Relaxed crystal structures

Sr2Mn2O4Se (Pnma), relaxed in HSE06:
{"group": "Pnma", "cell": {"a": 9.485, "b": 10.352, "c": 6.265}, "sites": [["Sr", "8d", 0.1296, 0.0494, 0.2305], ["Mn", "4c", 0.1177, 0.25, 0.722], ["Mn", "4c", 0.3779, 0.25, 0.5376], ["O", "8d", 0.0221, 0.1291, 0.8942], ["O", "8d", 0.2306, 0.1271, 0.5751], ["Se", "4c", 0.3871, 0.25, 0.0987]]}

LaTa2O5N (Pnma), relaxed in HSE06:
{"group": "Pnma", "cell": {"a": 11.146, "b": 7.667, "c": 5.488}, "sites": [["La", "4c", 0.0366, 0.25, 0.5505], ["Ta", "8d", 0.1442, 0.0033, 0.0375], ["O", "8d", 0.975, 0.0354, 0.2268], ["O", "8d", 0.2088, 0.0543, 0.3735], ["N", "4c", 0.1459, 0.25, 0.9569], ["O", "4c", 0.8781, 0.25, 0.8493]]}

LaTa2O5N (Pnma), relaxed in r2SCAN:
{"group": "Pnma", "cell": {"a": 11.138, "b": 7.682, "c": 5.505}, "sites": [["La", "4c", 0.0358, 0.25, 0.5496], ["Ta", "8d", 0.1447, 0.0033, 0.037], ["O", "8d", 0.9743, 0.0361, 0.2264], ["O", "8d", 0.208, 0.0544, 0.3745], ["N", "4c", 0.1468, 0.25, 0.9573], ["O", "4c", 0.8776, 0.25, 0.8489]]}

CaTa2O6 (Pnma), relaxed in HSE06:
{"group": "Pnma", "cell": {"a": 11.094, "b": 7.507, "c": 5.378}, "sites": [["Ca", "4c", 0.0409, 0.25, 0.5422], ["Ta", "8d", 0.1409, 0.9948, 0.0374], ["O", "8d", 0.9768, 0.0394, 0.228], ["O", "8d", 0.2135, 0.0594, 0.3665], ["O", "4c", 0.144, 0.25, 0.9482], ["O", "4c", 0.8776, 0.25, 0.8415]]}

YTa2O5N (Pnma), relaxed in r2SCAN:
{"group": "Pnma", "cell": {"a": 11.189, "b": 7.496, "c": 5.24}, "sites": [["Y", "4c", 0.0421, 0.25, 0.5495], ["Ta", "8d", 0.1433, 0.0002, 0.0378], ["O", "8d", 0.9747, 0.0432, 0.2389], ["O", "8d", 0.2069, 0.0659, 0.3869], ["N", "4c", 0.1461, 0.25, 0.9409], ["O", "4c", 0.8855, 0.25, 0.8199]]}

NdTa2O5N (Pnma), relaxed in HSE06:
{"group": "Pnma", "cell": {"a": 11.171, "b": 7.607, "c": 5.395}, "sites": [["Nd", "4c", 0.0402, 0.25, 0.5499], ["Ta", "8d", 0.1437, 0.0021, 0.0382], ["O", "8d", 0.9749, 0.0376, 0.2311], ["O", "8d", 0.2084, 0.0584, 0.3787], ["N", "4c", 0.1462, 0.25, 0.9531], ["O", "4c", 0.8805, 0.25, 0.8396]]}

YTi2O5F (Pnma), relaxed in HSE06:
{"group": "Pnma", "cell": {"a": 10.645, "b": 7.436, "c": 5.157}, "sites": [["Y", "4c", 0.0475, 0.25, 0.5261], ["Ti", "8d", 0.1441, 0.0094, 0.0255], ["O", "8d", 0.9753, 0.0399, 0.2347], ["O", "8d", 0.2111, 0.0655, 0.3727], ["O", "4c", 0.1471, 0.25, 0.9251], ["F", "4c", 0.8821, 0.25, 0.8225]]}

Al2SiO4F2 (Pnma), relaxed in HSE06:
{"group": "Pnma", "cell": {"a": 8.796, "b": 8.406, "c": 4.661}, "sites": [["Al", "8d", 0.1306, 0.0832, 0.9033], ["Si", "4c", 0.9401, 0.25, 0.3966], ["O", "4c", 0.0326, 0.25, 0.7015], ["O", "4c", 0.7561, 0.25, 0.4597], ["O", "8d", 0.9885, 0.0929, 0.2087], ["F", "8d", 0.2526, 0.0553, 0.6]]}

LuTi2O5F (Pnma), relaxed in HSE06:
{"group": "Pnma", "cell": {"a": 10.638, "b": 7.392, "c": 5.101}, "sites": [["Lu", "4c", 0.0493, 0.25, 0.5243], ["Ti", "8d", 0.1437, 0.0088, 0.0256], ["O", "8d", 0.9755, 0.0431, 0.2365], ["O", "8d", 0.2105, 0.068, 0.3759], ["O", "4c", 0.147, 0.25, 0.9199], ["F", "4c", 0.8843, 0.25, 0.8141]]}

LuGe2O5F (Pnma), relaxed in r2SCAN:
{"group": "Pnma", "cell": {"a": 10.204, "b": 7.366, "c": 5.032}, "sites": [["Lu", "4c", 0.0477, 0.25, 0.5309], ["Ge", "8d", 0.1422, 0.0155, 0.0418], ["O", "8d", 0.9777, 0.0397, 0.2315], ["O", "8d", 0.2114, 0.0625, 0.3756], ["O", "4c", 0.1467, 0.25, 0.9213], ["F", "4c", 0.8797, 0.25, 0.8239]]}

ZrTi2O6 (Pnma), relaxed in r2SCAN:
{"group": "Pnma", "cell": {"a": 10.812, "b": 7.159, "c": 4.918}, "sites": [["Zr", "4c", 0.0475, 0.25, 0.5441], ["Ti", "8d", 0.1438, 0.9899, 0.0424], ["O", "8d", 0.9734, 0.05, 0.2515], ["O", "8d", 0.2053, 0.0745, 0.3965], ["O", "4c", 0.1424, 0.25, 0.918], ["O", "4c", 0.8908, 0.25, 0.7963]]}

ZrTi2O6 (Pnma), relaxed in HSE06:
{"group": "Pnma", "cell": {"a": 10.771, "b": 7.13, "c": 4.906}, "sites": [["Zr", "4c", 0.0476, 0.25, 0.5448], ["Ti", "8d", 0.1437, 0.99, 0.0429], ["O", "8d", 0.9737, 0.0495, 0.2513], ["O", "8d", 0.2056, 0.074, 0.3958], ["O", "4c", 0.1419, 0.25, 0.9176], ["O", "4c", 0.891, 0.25, 0.7977]]}

HfTi2O6 (Pnma), relaxed in HSE06:
{"group": "Pnma", "cell": {"a": 10.764, "b": 7.117, "c": 4.894}, "sites": [["Hf", "4c", 0.0479, 0.25, 0.5432], ["Ti", "8d", 0.1437, 0.9897, 0.0427], ["O", "8d", 0.9737, 0.0501, 0.2524], ["O", "8d", 0.2051, 0.0744, 0.397], ["O", "4c", 0.1418, 0.25, 0.9175], ["O", "4c", 0.8915, 0.25, 0.7961]]}

HfTi2O6 (Pbcn), relaxed in HSE06:
{"group": "Pbcn", "cell": {"a": 14.165, "b": 5.318, "c": 4.976}, "sites": [["Hf", "4c", 0, 0.77, 0.25], ["Ti", "8d", 0.1686, 0.3167, 0.3141], ["O", "8d", 0.0805, 0.0883, 0.4323], ["O", "8d", 0.0872, 0.4269, 0.0234], ["O", "8d", 0.2612, 0.1273, 0.1469]]}

HfTi2O6 (I41/amd), relaxed in HSE06:
{"group": "I4_1/amd", "origin": 1, "cell": {"a": 3.839, "c": 29.802}, "sites": [["Hf", "4a", 0, 0, 0], ["Ti", "8e", 0, 0, 0.3362], ["O", "8e", 0, 0, 0.0726], ["O", "8e", 0, 0, 0.2698], ["O", "8e", 0, 0, 0.4014]]}
